Relaxed point defects in CoNi3Si4 (Pm)

Each is one defect in a periodic cell, named by the atoms that it adds and removes. Nearby atoms may have rearranged, and its site needn't be the most stable one. Unless it was free, the lattice is the bulk crystal's, which may come from another functional.

One Co vacancy (Co7Ni24Si32), relaxed in r2SCAN:
63
Lattice="-5.1056 6.5166 -5.6537 -5.1056 -6.5166 -5.6537 -5.1371 -6.5166 5.6553" pbc="T T T"
Ni -10.161 -1.624 -7.822
Si -8.564 -3.252 -7.171
Si -8.564 0 -7.148
Si -11.784 -4.902 -6.281
Si -6.652 -1.642 -6.258
Si -6.652 1.642 -6.258
Si -6.647 -4.917 -6.241
Co -10.227 -3.266 -5.656
Co -10.222 -6.517 -5.631
Co -5.102 -3.339 -5.635
Co -5.102 3.339 -5.635
Ni -12.773 -6.517 -4.981
Ni -7.695 -6.517 -4.984
Ni -12.801 -3.281 -4.987
Ni -7.674 -3.256 -4.984
Ni -7.672 0 -4.984
Si -4.179 -5.001 -4.397
Si -9.308 -4.877 -4.364
Si -4.179 -1.652 -4.382
Si -9.302 -1.63 -4.378
Si -4.179 1.652 -4.382
Si -4.179 5.001 -4.397
Si -11.082 -6.517 -3.467
Si -6.02 -6.517 -3.504
Si -11.114 -3.255 -3.498
Si -5.984 -3.255 -3.484
Si -5.973 0 -3.497
Si -5.984 3.255 -3.484
Ni -7.624 -8.166 -2.817
Ni -12.728 -8.133 -2.821
Ni -12.728 -4.9 -2.821
Ni -7.624 -4.867 -2.817
Ni -7.621 -1.597 -2.819
Ni -7.621 1.597 -2.819
Ni -10.162 -8.169 -2.15
Ni -10.162 -4.864 -2.15
Ni -5.055 -4.892 -2.168
Ni -10.18 -1.62 -2.172
Ni -5.037 -1.622 -2.167
Ni -5.037 1.622 -2.167
Si -8.59 -9.813 -1.502
Si -8.583 -6.517 -1.513
Si -3.459 -3.265 -1.517
Si -8.59 -3.22 -1.502
Si -3.445 0 -1.494
Si -8.665 0 -1.43
Si -6.688 -8.155 -0.617
Si -6.688 -4.879 -0.617
Si -6.679 -1.614 -0.627
Si -1.542 -1.599 -0.588
Co -10.237 -6.517 0.004
Co -5.128 -6.517 0.001
Co -5.121 -3.251 -0.002
Ni -7.696 -6.517 0.662
Ni -2.569 -3.261 0.669
Ni -7.695 -3.236 0.666
Si -4.197 -4.886 1.276
Si -4.202 -1.639 1.29
Si -6.003 -6.517 2.159
Si -6.009 -3.262 2.156
Ni -7.625 -8.141 2.832
Ni -7.625 -4.893 2.832
Ni -5.074 -4.896 3.482

One Ni vacancy (Co8Ni23Si32), relaxed in r2SCAN:
63
Lattice="-5.1056 6.5166 -5.6537 -5.1056 -6.5166 -5.6537 -5.1371 -6.5166 5.6553" pbc="T T T"
Ni -10.153 -1.621 -7.821
Si -8.565 0 -7.171
Si -8.579 -3.253 -7.15
Si -6.677 -4.871 -6.273
Si -6.663 -1.631 -6.266
Si -6.663 1.631 -6.266
Si -11.781 -4.999 -6.23
Co -5.103 0 -5.652
Co -10.23 -3.275 -5.646
Ni -7.674 -6.517 -5.003
Ni -12.79 -3.326 -5.003
Ni -7.674 -3.259 -4.976
Ni -7.679 0 -4.987
Si -9.3 -4.901 -4.359
Si -4.141 -4.929 -4.403
Si -9.305 -1.632 -4.366
Si -4.167 -1.643 -4.382
Si -4.167 1.643 -4.382
Si -4.141 4.929 -4.403
Si -11.24 -6.517 -3.608
Si -5.976 -6.517 -3.505
Si -11.103 -3.286 -3.491
Si -5.973 -3.258 -3.485
Si -5.979 0 -3.506
Si -5.973 3.258 -3.485
Ni -12.739 -8.157 -2.811
Ni -7.605 -8.146 -2.822
Ni -12.739 -4.876 -2.811
Ni -7.605 -4.887 -2.822
Ni -7.62 -1.614 -2.811
Ni -7.62 1.614 -2.811
Ni -10.182 -8.096 -2.178
Ni -10.182 -4.937 -2.178
Ni -5.047 -4.896 -2.168
Ni -10.183 -1.626 -2.168
Ni -5.041 -1.62 -2.164
Ni -5.041 1.62 -2.164
Si -8.598 -9.769 -1.524
Si -8.574 -6.517 -1.507
Si -8.598 -3.264 -1.524
Si -3.473 -3.263 -1.496
Si -3.436 0 -1.539
Si -8.589 0 -1.423
Si -6.682 -8.167 -0.609
Si -6.682 -4.866 -0.609
Si -1.572 -1.646 -0.62
Si -6.675 -1.517 -0.577
Co -10.241 -9.782 0.002
Co -5.125 -6.517 0.004
Co -10.241 -3.252 0.002
Co -5.125 -3.241 0.008
Co -5.088 0 -0.009
Co -0.04 0 -0.002
Ni -7.688 -6.517 0.664
Ni -2.568 -3.258 0.678
Ni -7.684 -3.191 0.651
Si -4.199 -4.885 1.288
Si -4.195 -1.615 1.295
Si -6.005 -6.517 2.158
Si -5.998 -3.23 2.163
Ni -7.622 -8.175 2.821
Ni -7.622 -4.858 2.821
Ni -5.077 -4.89 3.486

One Si vacancy (Co8Ni24Si31), relaxed in r2SCAN:
63
Lattice="-5.1056 6.5166 -5.6537 -5.1056 -6.5166 -5.6537 -5.1371 -6.5166 5.6553" pbc="T T T"
Ni -10.137 -1.598 -7.81
Si -8.575 -3.256 -7.168
Si -8.498 0.084 -7.126
Si -11.786 -4.887 -6.277
Si -6.65 -4.887 -6.27
Si -6.72 -1.568 -6.27
Co -10.233 -3.237 -5.65
Co -5.123 -3.179 -5.67
Co -5.123 6.438 -5.67
Co -5.096 -0.107 -5.61
Co -10.22 0.004 -5.645
Co -5.096 3.365 -5.61
Ni -12.803 -6.529 -5.021
Ni -7.685 -6.508 -4.999
Ni -7.685 -3.266 -4.999
Ni -7.718 0.014 -4.958
Si -4.211 -4.887 -4.456
Si -9.324 -4.887 -4.369
Si -9.296 -1.627 -4.364
Si -4.25 1.629 -4.445
Si -4.155 -1.629 -4.344
Si -4.155 4.887 -4.344
Si -11.138 -6.482 -3.492
Si -5.981 -6.519 -3.512
Si -11.138 -3.293 -3.492
Si -5.981 -3.256 -3.512
Si -6.001 -0.005 -3.504
Si -6.001 3.263 -3.504
Ni -12.794 -4.887 -2.921
Ni -12.733 -8.131 -2.822
Ni -7.62 -8.093 -2.813
Ni -7.602 -4.887 -2.839
Ni -7.62 -1.682 -2.813
Ni -7.613 1.629 -2.82
Ni -10.195 -8.104 -2.17
Ni -10.22 -4.887 -2.177
Ni -5.038 -4.887 -2.196
Ni -10.195 -1.671 -2.17
Ni -5.031 -1.66 -2.156
Ni -5.055 1.629 -2.169
Si -8.595 -9.741 -1.529
Si -8.62 -6.475 -1.49
Si -8.62 -3.299 -1.49
Si -3.392 -3.342 -1.472
Si -8.595 -0.034 -1.529
Si -3.469 -0.002 -1.515
Si -6.688 -8.114 -0.624
Si -6.66 -4.887 -0.637
Si -6.688 -1.661 -0.624
Si -1.615 -1.691 -0.617
Co -5.114 -3.262 0.008
Co -5.128 -0.021 0.004
Ni -7.697 -9.763 0.632
Ni -7.681 -6.476 0.669
Ni -7.681 -3.299 0.669
Ni -2.612 -3.272 0.696
Si -4.187 -4.887 1.289
Si -4.191 -1.631 1.29
Si -6.001 -6.52 2.174
Si -6.001 -3.255 2.174
Ni -7.627 -8.16 2.832
Ni -7.653 -4.887 2.819
Ni -5.065 -4.887 3.497
